Relaxed structures from a DFT study of the aqueous equilibrium [CrCl4(H2O)2]⁻ + Cl⁻ ⇌ [CrCl5(H2O)]²⁻ + H2O

They can include metastable forms and fragments. Learned potentials proposed many of the starting structures.

A dissolved species (5 Cl, 1 Cr, 2 H and 1 O atoms, charge -2, quartet), relaxed in B3LYP-D4 in a continuum of water:
9
pbc="F F F"
Cr -0.563 0.213 0.012
Cl -0.215 1.909 -1.628
Cl -2.677 1.003 0.636
Cl -1.424 -1.256 -1.656
Cl 0.607 1.57 1.618
Cl -0.59 -1.604 1.588
O 1.373 -0.519 -0.486
H 2.019 0.063 -0.046
H 1.47 -1.379 -0.037

A dissolved species (5 Cl and 1 Cr atoms, charge -2, quartet), relaxed in B3LYP-D4 in a continuum of water:
6
pbc="F F F"
Cr 0.095 -0.066 -0.064
Cl -1.223 -1.741 -1.063
Cl -1.535 1.074 1.041
Cl 0.042 1.111 -2.107
Cl 0.664 -1.607 1.625
Cl 1.957 1.229 0.568

A dissolved species with 12 outer waters (5 Cl, 1 Cr, 26 H and 13 O atoms, charge -2, quartet), relaxed in B3LYP-D4 in a continuum of water:
45
pbc="F F F"
Cr -1.543 0.509 -0.763
Cl -0.873 2.639 -1.619
Cl -3.771 1.189 -0.383
Cl -2.095 -0.202 -2.958
Cl -0.966 1.28 1.484
Cl -1.972 -1.721 0.017
O 0.383 -0.064 -0.979
H 1.085 0.363 -1.531
H 0.669 -0.991 -0.787
O 2.501 0.981 -2.342
H 2.573 1.74 -1.717
H 2.023 1.337 -3.128
O 0.519 -1.112 -4.495
H 1.227 -1.42 -3.882
H -0.28 -1.03 -3.935
O 0.756 1.684 -4.368
H 0.648 0.716 -4.522
H 0.085 1.903 -3.692
O 2.589 -1.814 -2.721
H 2.719 -0.869 -2.498
H 2.138 -2.186 -1.936
O -4.519 0.095 2.567
H -4.269 0.318 1.646
H -3.909 -0.636 2.82
O -0.242 -0.948 3.686
H 0.519 -1.384 3.246
H -0.474 -0.231 3.063
O -2.75 -2.021 3.078
H -1.887 -1.719 3.444
H -2.565 -2.048 2.116
O 2.165 0.999 1.618
H 2.452 1.411 2.448
H 1.185 1.096 1.617
O 1.988 -1.737 2.089
H 2.797 -2.11 2.473
H 2.187 -0.784 1.922
O 1.147 -2.593 -0.363
H 0.215 -2.843 -0.229
H 1.492 -2.383 0.541
O -3.289 2.398 3.535
H -2.522 2.329 2.94
H -3.808 1.594 3.297
O 2.184 2.964 -0.443
H 1.231 2.959 -0.666
H 2.256 2.342 0.312

A dissolved species with 12 outer waters (5 Cl, 1 Cr, 26 H and 13 O atoms, charge -2, quartet), relaxed in B3LYP-D4 in a continuum of water:
45
pbc="F F F"
Cr -0.915 -0.416 0.465
Cl -1.203 1.196 -1.293
Cl -2.913 0.254 1.527
Cl -2.109 -2.014 -0.866
Cl 0.405 1.147 1.733
Cl -0.495 -2.061 2.172
O 0.804 -0.984 -0.467
H 1.651 -0.656 -0.066
H 0.957 -1.952 -0.638
O 3.131 -0.339 0.783
H 3.091 -1.244 1.173
H 2.69 0.232 1.436
O 1.352 -3.562 -1.088
H 0.996 -3.391 -1.988
H 0.644 -4.079 -0.636
O 0.72 0.017 -3.589
H 1.64 0.121 -3.303
H 0.191 0.402 -2.858
O 2.562 -2.946 1.554
H 2.425 -3.263 0.643
H 1.657 -2.699 1.839
O -0.093 -2.61 -3.303
H -0.796 -2.456 -2.638
H 0.263 -1.703 -3.469
O -0.886 3.266 3.892
H -0.514 2.513 3.396
H -0.294 4.022 3.657
O -3.029 3.399 2.139
H -3.057 2.444 1.917
H -2.308 3.448 2.812
O -0.789 -4.679 0.323
H -1.411 -4.122 -0.186
H -0.625 -4.112 1.104
O -1.858 4.167 -0.234
H -1.751 3.281 -0.634
H -2.307 3.974 0.627
O -1.082 -3.811 -5.579
H -0.608 -4.653 -5.645
H -0.723 -3.386 -4.763
O 0.789 4.146 0.544
H 0.807 3.2 0.793
H -0.143 4.271 0.237
O 0.712 5.337 3.003
H 0.814 4.951 2.095
H 1.606 5.349 3.376
